Relaxed structures: P63/mmc Hf(0001) on Fm-3m Au(111)

7 cells of Hf(0001) on 9 of Au(111), with [1-540] along [10-1]; the film is strained by +3.6% and +3.6% in the plane and −1.3% along its normal. The learned potential PET-MAD placed the film on the substrate, for up to three pairs of terminations. DFT then relaxed up to 6 Å on each side of the interface, with the rest of the substrate held and the rest of the film rigid, and the same atoms of each slab alone.

The interface (Au45Hf35), relaxed in r2SCAN+rVV10:
80
Lattice="8.722 0 0 -4.361 7.5535 0 0 0 35.84" pbc="T T F"
Au 0.001 1.676 6.995
Au 2.909 1.676 6.995
Au 5.816 1.676 6.995
Au -1.452 4.194 6.995
Au 1.455 4.194 6.995
Au 4.362 4.194 6.995
Au -2.906 6.712 6.995
Au 0.001 6.712 6.995
Au 2.909 6.712 6.995
Au 1.454 2.514 9.423
Au 4.361 2.514 9.423
Au 7.269 2.514 9.423
Au 0 5.032 9.423
Au 2.907 5.032 9.423
Au 5.815 5.032 9.423
Au -1.454 7.55 9.423
Au 1.454 7.55 9.423
Au 4.361 7.55 9.423
Au 1.454 0.839 11.794
Au 4.361 0.839 11.794
Au 7.268 0.839 11.794
Au 0 3.357 11.794
Au 2.907 3.357 11.794
Au 5.815 3.357 11.794
Au -1.454 5.875 11.794
Au 1.454 5.875 11.794
Au 4.361 5.875 11.794
Au 5.89 1.595 14.051
Au 2.866 1.674 14.085
Au 4.407 4.248 14.073
Au 0.035 1.632 14.221
Au -1.398 4.153 14.179
Au 1.463 4.229 14.167
Au -0.044 6.68 14.177
Au -2.896 6.701 14.293
Au 2.932 6.684 14.273
Au 4.496 2.496 16.216
Au 7.281 2.304 16.603
Au 1.459 2.745 16.63
Au 1.285 7.486 16.607
Au 2.768 0.286 16.663
Au -2.629 4.939 16.664
Au 3.247 4.941 16.674
Au 0.076 5.083 16.723
Au 4.348 7.482 16.806
Hf 4.279 2.512 18.892
Hf 6.877 0.423 18.986
Hf 1.231 1.359 18.988
Hf -1.244 3.638 18.978
Hf 1.798 4.676 19
Hf 4.894 5.748 19.004
Hf -0.632 6.782 18.989
Hf 4.945 0.754 21.355
Hf -0.614 1.813 21.387
Hf 2.513 2.865 21.367
Hf 5.561 3.894 21.356
Hf -0.04 5.021 21.413
Hf 3.061 6.138 21.393
Hf -2.516 7.155 21.391
Hf 6.825 0.348 23.855
Hf 1.218 1.428 23.855
Hf 4.333 2.507 23.855
Hf -1.274 3.586 23.855
Hf 1.841 4.665 23.855
Hf 4.956 5.744 23.855
Hf -0.651 6.823 23.855
Hf 4.954 0.707 26.391
Hf -0.653 1.786 26.391
Hf 2.462 2.865 26.391
Hf 5.577 3.944 26.391
Hf -0.03 5.023 26.391
Hf 3.085 6.102 26.391
Hf -2.522 7.181 26.391
Hf 6.821 0.346 28.762
Hf 1.214 1.425 28.762
Hf 4.33 2.504 28.762
Hf -1.278 3.583 28.762
Hf 1.837 4.662 28.762
Hf 4.952 5.742 28.762
Hf -0.655 6.821 28.762

The strained slab of P63/mmc Hf(0001) alone (Hf35), relaxed in r2SCAN+rVV10:
35
Lattice="8.722 0 0 -4.361 7.5535 0 0 0 23.04" pbc="T T F"
Hf 6.821 0.367 6.688
Hf 1.214 1.446 6.688
Hf 4.329 2.525 6.688
Hf -1.279 3.604 6.688
Hf 1.836 4.683 6.688
Hf 4.952 5.762 6.688
Hf -0.656 6.841 6.688
Hf 4.967 0.726 9.013
Hf -0.64 1.804 9.013
Hf 2.475 2.884 9.013
Hf 5.59 3.963 9.013
Hf -0.017 5.042 9.013
Hf 3.098 6.121 9.013
Hf -2.509 7.2 9.013
Hf 6.841 0.355 11.515
Hf 1.234 1.434 11.515
Hf 4.349 2.513 11.515
Hf -1.258 3.592 11.515
Hf 1.857 4.671 11.515
Hf 4.972 5.75 11.515
Hf -0.635 6.83 11.515
Hf 4.971 0.713 14.051
Hf -0.636 1.792 14.051
Hf 2.479 2.872 14.051
Hf 5.594 3.951 14.051
Hf -0.013 5.03 14.051
Hf 3.102 6.109 14.051
Hf -2.505 7.188 14.051
Hf 6.838 0.353 16.422
Hf 1.231 1.432 16.422
Hf 4.346 2.511 16.422
Hf -1.261 3.59 16.422
Hf 1.854 4.669 16.422
Hf 4.969 5.748 16.422
Hf -0.638 6.827 16.422
